Relaxed surfaces of TiW2B4 (Immm)

Miller indices refer to the conventional cell with roughly a = 3.1 Å, b = 3.2 Å, c = 13.7 Å. A slab's termination, or an adsorbate's site, needn't be the most stable one. Unless it was free, the lattice is the bulk crystal's, which may come from another functional.

A (112) slab (20 B, 5 Ti and 10 W atoms), relaxed in r2SCAN:
35
Lattice="4.4205 0 0 -0.0732 7.1843 0 0 0 24.1343" pbc="T T F"
B 1.149 1.539 7.415
B 0.043 5.656 7.622
B 0.077 0.165 7.777
W 3.345 2.079 7.782
Ti 2.19 6.526 7.904
B 3.316 4.452 8.071
W 1.116 3.776 8.173
B 3.429 0.702 9.472
W 1.197 1.378 9.746
B 2.286 5.002 9.681
Ti 0.064 5.824 9.992
W 3.392 3.078 10.181
B 2.277 6.651 10.214
B 1.196 3.762 10.439
B 1.289 0.029 11.601
W 3.491 0.734 11.792
B 0.15 4.315 11.8
Ti 2.357 5.147 12.067
W 1.295 2.375 12.342
B 0.143 5.979 12.334
B 3.497 3.08 12.533
B 3.518 6.531 13.696
B 2.436 3.642 13.92
W 1.394 0.03 13.953
Ti 0.229 4.47 14.142
W 3.589 1.731 14.388
B 2.428 5.291 14.454
B 1.358 2.406 14.663
W 3.597 6.518 15.962
B 1.398 5.841 16.063
Ti 2.524 3.767 16.23
W 1.441 1.03 16.352
B 0.289 2.944 16.357
B 0.249 4.637 16.512
B 3.638 1.57 16.719

A (110) slab (40 B, 10 Ti and 20 W atoms), relaxed in r2SCAN:
70
Lattice="4.4205 0 0 0 13.6724 0 0 0 25.7852" pbc="T T F"
B 2.227 0.833 7.446
B 2.227 12.84 7.446
Ti 4.392 0 7.5
B 1.108 1.901 8.175
B 1.108 11.772 8.175
W 3.333 2.481 8.521
B 3.369 4.837 8.461
B 3.369 8.835 8.461
W 3.333 11.192 8.521
W 1.123 4.198 8.644
W 1.123 9.475 8.644
B 2.309 5.968 9.313
B 2.309 7.705 9.313
Ti 0.066 6.836 9.505
B 0.057 0.858 9.612
B 0.057 12.814 9.612
Ti 2.255 0 9.671
W 1.18 2.546 10.644
W 1.18 11.126 10.644
B 3.399 1.823 10.693
W 3.419 4.297 10.73
B 1.235 5.044 10.658
B 1.235 8.628 10.658
W 3.419 9.375 10.73
B 3.399 11.85 10.693
B 0.158 5.969 11.746
Ti 2.366 6.836 11.74
B 0.158 7.704 11.746
Ti 0.118 0 11.834
B 2.345 0.872 11.828
B 2.345 12.8 11.828
B 1.279 1.824 12.89
W 3.5 2.555 12.921
W 1.287 4.281 12.864
B 3.507 5.012 12.895
B 3.507 8.66 12.895
W 1.287 9.391 12.864
W 3.5 11.117 12.921
B 1.279 11.849 12.89
Ti 2.421 0 14.046
B 0.208 0.867 14.039
B 2.442 5.964 13.958
Ti 0.248 6.836 13.951
B 2.442 7.709 13.958
B 0.208 12.805 14.039
B 3.551 1.792 15.127
W 1.368 2.539 15.056
W 3.606 4.29 15.141
B 1.387 5.014 15.092
B 1.387 8.659 15.092
W 3.606 9.383 15.141
W 1.368 11.134 15.056
B 3.551 11.88 15.127
Ti 2.531 6.836 16.114
B 0.309 5.978 16.173
B 0.309 7.694 16.173
Ti 0.3 0 16.28
B 2.478 0.868 16.472
B 2.478 12.804 16.472
W 3.663 2.639 17.141
W 3.663 11.034 17.141
B 1.418 1.999 17.325
W 1.454 4.355 17.264
W 1.454 9.317 17.264
B 1.418 11.673 17.325
B 3.679 4.935 17.61
B 3.679 8.737 17.61
B 2.559 6.004 18.34
Ti 0.395 6.836 18.285
B 2.559 7.669 18.34

A (015) slab (20 B, 5 Ti and 10 W atoms), relaxed in r2SCAN:
35
Lattice="3.0736 0 0 1.5368 10.4796 0 0 0 23.7773" pbc="T T F"
B 1.537 5.518 7.322
B 3.073 4.897 7.457
B 3.074 9.672 7.514
W 1.536 3.275 7.756
Ti 3.074 7.22 7.783
B 1.537 8.983 7.899
W 3.073 0.818 7.963
B 1.537 7.86 9.402
B 1.537 1.548 9.486
W 1.538 5.556 9.659
Ti 3.074 9.614 9.855
W 3.073 3.229 9.968
B 3.074 7.228 10.129
B 3.074 0.901 10.173
B 1.537 10.265 11.515
B 1.537 3.966 11.562
W 1.537 7.957 11.768
Ti 1.537 1.561 11.889
W 3.073 5.643 12.009
B 3.074 9.635 12.216
B 3.074 3.336 12.262
B 3.074 2.22 13.605
B 1.536 6.373 13.648
W 1.537 10.372 13.81
Ti 1.537 3.986 13.922
W 3.073 8.045 14.118
B 1.537 1.573 14.291
B 3.074 5.741 14.375
W 3.074 2.303 15.814
B 3.074 4.618 15.878
Ti 1.537 6.38 15.995
W 3.074 10.325 16.022
B 1.537 3.928 16.263
B 1.537 8.703 16.32
B 3.074 8.083 16.455

A (114) slab (24 B, 6 Ti and 12 W atoms), relaxed in r2SCAN:
42
Lattice="4.4205 0 0 2.0639 8.1396 0 0 0 24.9658" pbc="T T F"
B 4.465 4.955 7.423
W 1.126 3.049 7.56
B 3.329 3.705 7.738
Ti 2.192 5.77 7.92
B 5.518 7.953 7.948
B 4.425 6.566 8.024
W 1.21 0.328 8.404
W 3.431 1.837 9.147
B 2.299 3.837 9.246
B 1.222 2.43 9.653
Ti 4.496 4.555 9.742
B 3.364 6.688 9.755
B 2.283 5.296 10.173
W 5.543 7.27 10.178
W 1.277 0.596 11.085
B 4.558 2.609 11.068
B 3.483 1.225 11.445
Ti 2.355 3.357 11.574
B 5.637 5.475 11.634
B 4.561 4.074 12.046
W 3.421 6.087 12.006
B 2.435 1.414 12.92
W 5.64 7.541 12.96
B 1.36 0.013 13.332
Ti 4.642 2.131 13.392
B 3.514 4.263 13.521
B 2.439 2.879 13.897
W 1.299 4.892 13.881
B 0.293 0.192 14.793
W 3.517 6.357 14.787
Ti 2.501 0.932 15.223
B 5.697 6.939 15.211
B 1.354 3.058 15.313
B 4.698 1.651 15.72
W 3.566 3.651 15.819
W 1.367 5.16 16.562
B 4.636 7.061 16.942
B 3.543 5.675 17.018
Ti 2.448 7.858 17.046
B 3.667 1.783 17.228
W 1.45 2.439 17.406
B 2.532 0.533 17.542
